Relaxed surfaces of MgNi3Si2 (C2/m)

Miller indices refer to the conventional cell with roughly a = 14.8 Å, b = 3.6 Å, c = 8.9 Å, beta = 108.4°. A slab's termination, or an adsorbate's site, needn't be the most stable one. Unless it was free, the lattice is the bulk crystal's, which may come from another functional.

A (110) slab (18 Mg, 54 Ni and 36 Si atoms), relaxed in r2SCAN with the first 42 atoms held:
108
Lattice="8.7966 0 0 -4.1623 14.8499 0 0 0 24.955" pbc="T T F"
Ni 6.102 1.452 10.565
Ni -0.378 8.877 10.565
Mg 0 0.901 10.705
Mg 2.317 8.326 10.705
Ni 2.695 0.35 10.845
Ni 5.012 7.775 10.845
Mg -0.999 6.093 11.273
Mg 1.319 13.518 11.273
Si 2.568 5.637 11.388
Si 4.885 13.062 11.388
Ni 4.825 5.342 11.463
Ni -1.655 12.767 11.463
Ni 1.14 3.932 11.822
Ni 3.457 11.357 11.822
Si 5.439 3.264 11.992
Si -1.04 10.689 11.992
Ni 7.644 2.948 12.072
Ni 1.165 10.373 12.072
Si 2.075 1.931 12.33
Si 4.393 9.356 12.33
Ni 4.398 1.351 12.477
Ni -2.081 8.776 12.477
Si 6.721 0.771 12.625
Si 0.242 8.196 12.625
Ni 3.469 7.179 12.883
Ni -3.01 14.604 12.883
Si 5.674 6.864 12.963
Si -0.805 14.289 12.963
Ni 1.178 6.195 13.133
Ni 3.495 13.62 13.133
Ni 6.289 4.786 13.492
Ni -0.19 12.211 13.492
Si -0.251 4.491 13.567
Si 2.067 11.916 13.567
Mg 3.316 4.035 13.682
Mg -3.164 11.46 13.682
Ni 6.102 2.353 14.11
Ni -0.378 9.778 14.11
Mg 0 1.802 14.25
Mg 2.317 9.227 14.25
Ni 2.695 1.251 14.39
Ni 5.012 8.675 14.39
Mg 0.106 0.396 7.388
Ni 5.123 6.816 7.534
Ni -1.799 13.92 7.481
Si 5.254 12.361 7.885
Si 2.626 4.539 8.006
Mg -1.059 5.082 7.969
Ni -1.439 11.553 7.953
Mg 1.279 12.572 7.955
Ni 4.797 4.416 8.068
Si 5.378 2.262 8.324
Si -0.563 9.535 8.256
Ni 3.754 10.65 8.333
Ni 1.151 2.931 8.433
Si 2.325 1.039 8.613
Ni 7.574 2.143 8.634
Ni 1.67 9.347 8.594
Si 4.154 8.471 8.676
Si 6.693 0.028 8.866
Si 0.353 7.381 8.914
Ni -1.96 7.824 8.913
Ni 4.439 0.28 8.961
Ni 3.403 6.303 9.343
Ni 3.55 12.863 9.411
Si -0.843 13.231 9.407
Ni 1.126 5.321 9.53
Si 5.638 5.98 9.472
Ni -3.005 13.828 9.547
Ni 6.265 3.868 9.947
Ni -0.046 11.195 9.927
Mg 5.861 10.312 10
Si 2.225 11.051 9.998
Si -0.256 3.59 10.067
Mg 3.386 3.019 10.203
Mg -1.068 7.109 14.752
Si 2.573 6.538 14.888
Ni 4.849 6.26 15.008
Ni -1.8 13.782 15.028
Si 4.726 13.927 14.957
Mg 1.09 14.666 14.955
Ni 1.191 4.806 15.425
Ni 1.16 11.149 15.408
Si 5.476 4.148 15.483
Si -1.002 11.747 15.548
Ni 3.402 12.114 15.544
Ni 7.711 3.824 15.612
Ni 4.277 2.304 16.042
Si 1.964 2.747 16.041
Ni -2.122 9.848 15.994
Si 4.421 10.1 16.089
Si 6.96 1.656 16.279
Ni 3.539 7.984 16.321
Si -0.008 9.089 16.342
Ni 0.647 0.78 16.361
Ni 1.166 7.197 16.522
Si 5.735 7.865 16.631
Ni 3.198 14.327 16.622
Si 2.88 0.593 16.699
Si -0.309 5.589 16.949
Ni 6.317 5.712 16.887
Mg 3.377 5.045 16.986
Mg -3.124 12.406 17
Ni -0.406 13.425 17.002
Si 1.698 12.617 17.07
Ni 5.991 3.312 17.421
Ni -0.046 11.058 17.474
Mg 2.211 9.731 17.567

A (511) slab (15 Mg, 45 Ni and 30 Si atoms), relaxed in r2SCAN with the first 28 atoms held:
90
Lattice="9.5268 0 0 -1.3712 11.7852 0 0 0 24.6313" pbc="T T F"
Si 2.398 1.153 10.541
Ni 7.068 8.659 10.474
Ni 4.952 7.342 10.741
Si 5.082 9.642 11.091
Ni 1.955 5.349 11.285
Mg 6.718 5.349 11.285
Si 8.354 1.057 11.478
Ni 8.484 3.356 11.828
Si 1.512 9.545 12.028
Ni 6.368 2.039 12.095
Ni 0.911 1.557 12.248
Mg 3.657 2.934 12.332
Si 4.1 5.69 12.303
Ni 2.826 7.552 12.265
Si 7.932 7.683 12.328
Mg -1.151 10.439 12.299
Ni 2.965 0.031 12.383
Ni -0.32 5.821 12.367
Ni 5.664 11.334 12.536
Si 0.993 3.828 12.603
Ni 3.548 10.017 12.803
Si 5.049 0.531 13.153
Ni 0.55 8.024 13.347
Mg 5.314 8.024 13.347
Si 6.95 3.731 13.54
Ni 7.08 6.031 13.891
Si 1.479 0.435 14.091
Ni 4.964 4.714 14.157
Mg -0.963 11.618 7.183
Si 0.409 7.428 7.502
Si 4.611 4.11 7.892
Ni 0.539 9.618 7.996
Ni 2.493 7.946 8.084
Ni 7.987 8.371 8.148
Si 1.556 2.151 8.203
Ni 5.915 2.166 8.239
Si 7.49 0.497 8.286
Mg 1.865 4.987 8.341
Ni 4.433 6.345 8.284
Mg 5.261 9.305 8.336
Si 2.634 10.196 8.288
Ni 2.91 0.369 8.395
Ni 8.583 5.95 8.501
Mg 8.45 3.02 8.64
Ni 6.495 4.707 8.844
Si 6.519 6.94 8.973
Ni 3.558 2.625 9.247
Si -1.109 10.148 9.437
Ni 0.293 0.735 9.725
Si 2.984 6.85 9.943
Mg 5.18 0.264 10.12
Ni 6.478 11.086 10.147
Si 5.701 3.017 10.226
Ni 4.243 4.801 10.25
Ni 0.989 10.664 10.19
Ni 1.193 3.146 10.304
Si -0.173 4.963 10.288
Mg 0.293 7.716 10.318
Ni 3.024 9.153 10.292
Mg 8.267 1.332 14.315
Ni 9.029 4.243 14.342
Mg 2.226 5.641 14.306
Si 2.658 8.429 14.33
Ni 1.278 10.229 14.306
Ni 5.496 2.318 14.443
Ni 7.784 8.581 14.369
Si 6.294 10.342 14.399
Ni 1.526 2.683 14.451
Si -0.486 6.537 14.674
Ni 3.644 0.815 15.015
Si 3.613 3.175 15.337
Ni -1.091 10.733 15.407
Si 5.484 6.45 15.633
Ni 5.502 8.677 15.774
Si 5.828 0.958 16.145
Ni 3.416 7.49 16.134
Mg 3.481 10.255 16.149
Ni 0.728 1.189 16.189
Mg 6.657 4.055 16.348
Ni 7.552 7.047 16.324
Mg 0.578 8.439 16.275
Si -0.247 3.243 16.394
Ni 3.958 5.088 16.419
Ni 6.068 11.138 16.411
Si 0.895 11.317 16.387
Ni 1.839 3.912 16.489
Ni -0.074 5.52 16.564
Ni 7.799 1.685 16.778
Si 7.37 9.255 16.766
Si 2.027 6.035 17.107

A (40-3) slab (12 Mg, 36 Ni and 24 Si atoms), relaxed in r2SCAN with the first 29 atoms held:
72
Lattice="3.6577 0 0 1.8288 24.0689 0 0 0 24.7147" pbc="T T F"
Ni 1.829 20.626 10.4
Ni 1.829 5.774 10.525
Si 1.829 0.635 10.586
Ni 3.658 2.188 10.559
Si 1.829 3.509 10.599
Ni 3.658 22.509 10.983
Si 3.658 16.04 11.097
Ni 3.658 11.264 11.41
Mg 1.829 13.81 11.362
Mg 1.829 8.719 11.458
Si 3.658 6.489 11.723
Ni 3.658 0.019 11.837
Si 1.829 19.02 12.221
Si 1.829 21.893 12.234
Ni 1.829 16.754 12.295
Ni 3.658 20.341 12.261
Ni 1.829 1.902 12.42
Mg 3.658 3.889 12.725
Ni 1.829 5.877 13.03
Si 3.658 9.955 13.216
Ni 1.829 11.507 13.189
Si 3.658 12.828 13.229
Ni 3.658 15.093 13.155
Ni 3.658 7.759 13.613
Si 3.658 1.29 13.727
Ni 1.829 20.583 14.04
Mg 3.658 23.129 13.992
Mg 3.658 18.038 14.088
Si 1.829 15.808 14.353
Mg 1.829 9.951 6.664
Ni 3.658 8.412 7.581
Si 1.829 18.019 7.834
Ni 3.658 11.162 7.869
Si 1.829 15.339 7.854
Ni 3.658 16.813 8.045
Ni 1.829 20.249 8.059
Ni 1.829 13.127 8.35
Si 1.829 7.332 8.44
Ni 1.829 2.033 8.907
Mg 3.658 4.678 9.012
Si 3.658 21.191 9.046
Mg 1.829 23.357 9.061
Ni 3.658 14.73 9.183
Si 3.658 9.662 9.473
Si 3.658 12.552 9.543
Ni 3.658 7.373 9.731
Ni 1.829 11.044 9.765
Ni 1.829 16.516 9.812
Mg 3.658 18.615 10
Ni 1.829 9.332 14.541
Si 1.829 4.172 14.73
Ni 3.658 5.541 14.848
Ni 1.829 1.9 14.932
Si 1.829 7.095 14.923
Ni 3.658 11.247 15.008
Mg 1.829 13.27 15.447
Ni 3.658 15.402 15.618
Ni 3.658 20.85 15.608
Ni 3.658 0.329 15.817
Si 1.829 22.143 15.939
Ni 1.829 17.225 16.226
Si 1.829 19.608 16.192
Mg 3.658 8.613 16.338
Si 1.829 10.733 16.396
Mg 3.658 3.184 16.501
Ni 1.829 5.518 16.495
Ni 3.658 18.663 16.933
Si 1.829 0.816 16.952
Ni 3.658 11.711 17.346
Ni 1.829 15.109 17.35
Si 3.658 13.928 17.637
Si 3.658 16.531 17.575

A (20-1) slab (12 Mg, 36 Ni and 24 Si atoms), relaxed in r2SCAN:
72
Lattice="3.6577 0 0 0 19.3668 0 0 0 27.3944" pbc="T T F"
Ni 1.829 2.736 7.345
Ni 0 16.688 7.918
Mg 0 0.529 8.053
Ni 1.829 6.949 8.123
Mg 1.829 10.028 8.316
Si 0 14.459 8.265
Si 1.829 4.75 8.402
Si 1.829 17.812 8.634
Ni 0 3.47 8.836
Si 0 8.047 8.819
Ni 1.829 13.306 8.802
Si 0 11.967 9.1
Si 1.829 2.081 9.379
Mg 1.829 15.568 10.128
Ni 1.829 0.072 10.241
Ni 0 9.946 10.164
Ni 0 17.557 10.151
Ni 1.829 7.938 10.307
Mg 0 5.856 10.411
Ni 1.829 11.699 10.589
Ni 0 1.853 10.746
Ni 1.829 3.838 10.706
Ni 0 13.608 10.662
Si 1.829 9.734 11.583
Si 0 19.186 11.65
Ni 1.829 17.657 12.007
Si 0 3.68 12.129
Ni 0 8.264 12.113
Si 1.829 13.4 12.068
Si 0 16.337 12.211
Si 1.829 6.952 12.442
Mg 1.829 1.608 12.927
Ni 1.829 4.747 13.045
Mg 0 11.298 13.037
Ni 0 14.267 13.074
Ni 1.829 9.058 13.707
Ni 0 18.283 13.687
Ni 0 3.227 14.349
Ni 1.829 13.075 14.321
Mg 1.829 16.044 14.358
Mg 0 6.366 14.467
Si 0 1.023 14.952
Si 1.829 11.005 15.183
Si 1.829 4.295 15.266
Si 0 13.942 15.326
Ni 1.829 19.078 15.282
Ni 0 9.684 15.388
Si 1.829 8.156 15.745
Si 0 17.607 15.812
Ni 1.829 6.122 16.649
Ni 0 4.137 16.688
Ni 1.829 13.733 16.733
Ni 0 15.643 16.806
Mg 1.829 2.119 16.983
Ni 0 0.037 17.087
Ni 0 7.903 17.153
Ni 1.829 9.784 17.244
Ni 1.829 17.396 17.231
Mg 0 11.774 17.266
Si 0 5.894 18.015
Si 1.829 15.375 18.294
Ni 1.829 4.505 18.558
Ni 0 14.036 18.592
Si 1.829 19.295 18.576
Si 0 9.53 18.761
Si 0 3.224 18.993
Si 1.829 12.883 19.13
Mg 0 17.314 19.078
Ni 0 1.026 19.272
Mg 1.829 7.445 19.341
Ni 1.829 10.653 19.477
Ni 0 5.239 20.049

A (113) slab (15 Mg, 45 Ni and 30 Si atoms), relaxed in r2SCAN with the first 34 atoms held:
90
Lattice="7.7781 0 0 -0.0406 14.0637 0 0 0 24.6392" pbc="T T F"
Mg 3.079 11.999 10.472
Ni 5.405 2.133 10.745
Ni 3.821 7.287 10.736
Si 5.245 13.9 10.757
Ni 3.233 0.723 11.121
Si 3.352 3.02 11.108
Ni 4.776 9.633 11.129
Mg 5.518 4.921 11.393
Ni 6.126 11.911 11.592
Si 0.701 11.341 11.778
Ni 7.154 9.523 11.947
Mg 0 0 11.991
Ni 0.583 4.541 12.036
Si 2.115 6.387 11.988
Ni -0.02 7.032 11.991
Si 5.622 7.677 11.994
Si 7.036 2.723 12.204
Ni 1.611 2.152 12.39
Mg 2.219 9.142 12.589
Ni 2.961 4.431 12.853
Si 4.385 11.043 12.874
Ni 4.504 13.34 12.861
Si 2.492 0.164 13.225
Ni 3.916 6.776 13.246
Ni 2.333 11.931 13.237
Mg 4.658 2.065 13.51
Ni 5.266 9.055 13.709
Si 7.62 8.484 13.895
Si 1.255 3.53 14.105
Ni 6.898 4.175 14.108
Si 4.762 4.821 14.11
Ni 6.294 6.666 14.063
Mg 6.878 11.207 14.108
Ni 7.502 1.685 14.152
Mg 7.643 10.984 7.503
Mg 1.753 6.075 7.606
Si 3.929 12.139 7.656
Si 7.5 13.639 7.671
Ni 1.893 13.035 7.819
Ni 1.001 1.519 7.922
Si 2.448 3.308 7.903
Si 1.392 8.673 7.928
Ni 0.415 4.017 8.152
Ni 3.585 7.937 8.215
Ni 2.333 10.681 8.151
Mg 3.977 0.887 8.438
Ni 4.696 10.235 8.612
Si 6.375 2.756 8.664
Ni 6.212 5.084 8.777
Ni 5.753 12.58 8.793
Si 4.194 5.914 8.887
Ni 4.288 3.597 9.051
Mg 6.461 7.858 9.329
Ni 6.951 0.694 9.485
Si 1.577 0.178 9.65
Si 2.989 9.281 9.838
Ni 0.265 12.39 9.833
Ni 0.782 9.859 9.942
Si 6.446 10.606 9.851
Si 0.216 5.55 9.975
Ni 1.428 7.491 10.011
Mg 0.856 2.74 10.133
Ni 2.471 4.983 10.181
Si 6.137 13.899 14.305
Ni 0.717 13.408 14.48
Mg 1.226 6.265 14.675
Ni 2.078 1.581 15.013
Si 3.54 8.183 14.983
Ni 3.632 10.49 14.982
Ni 1.493 9.158 15.246
Ni 3.005 3.936 15.444
Si 1.579 11.396 15.353
Mg 3.769 13.26 15.701
Ni 4.311 6.142 15.824
Ni 5.381 3.582 15.937
Ni 5.876 1.23 16.061
Si 6.556 5.532 16.08
Ni 6.541 12.79 16.198
Si 0.243 0.618 16.328
Si 5.311 10.954 16.329
Mg 5.874 8.2 16.401
Si 3.8 2.044 16.478
Ni 7.499 10.46 16.521
Mg 0.361 3.374 16.635
Ni 2.582 7.572 16.873
Ni 1.026 12.689 16.999
Si 2.542 5.398 17.08
Si 0.621 8.491 17.205
Ni 2.229 0.71 17.251
Ni 0.481 6.257 17.282
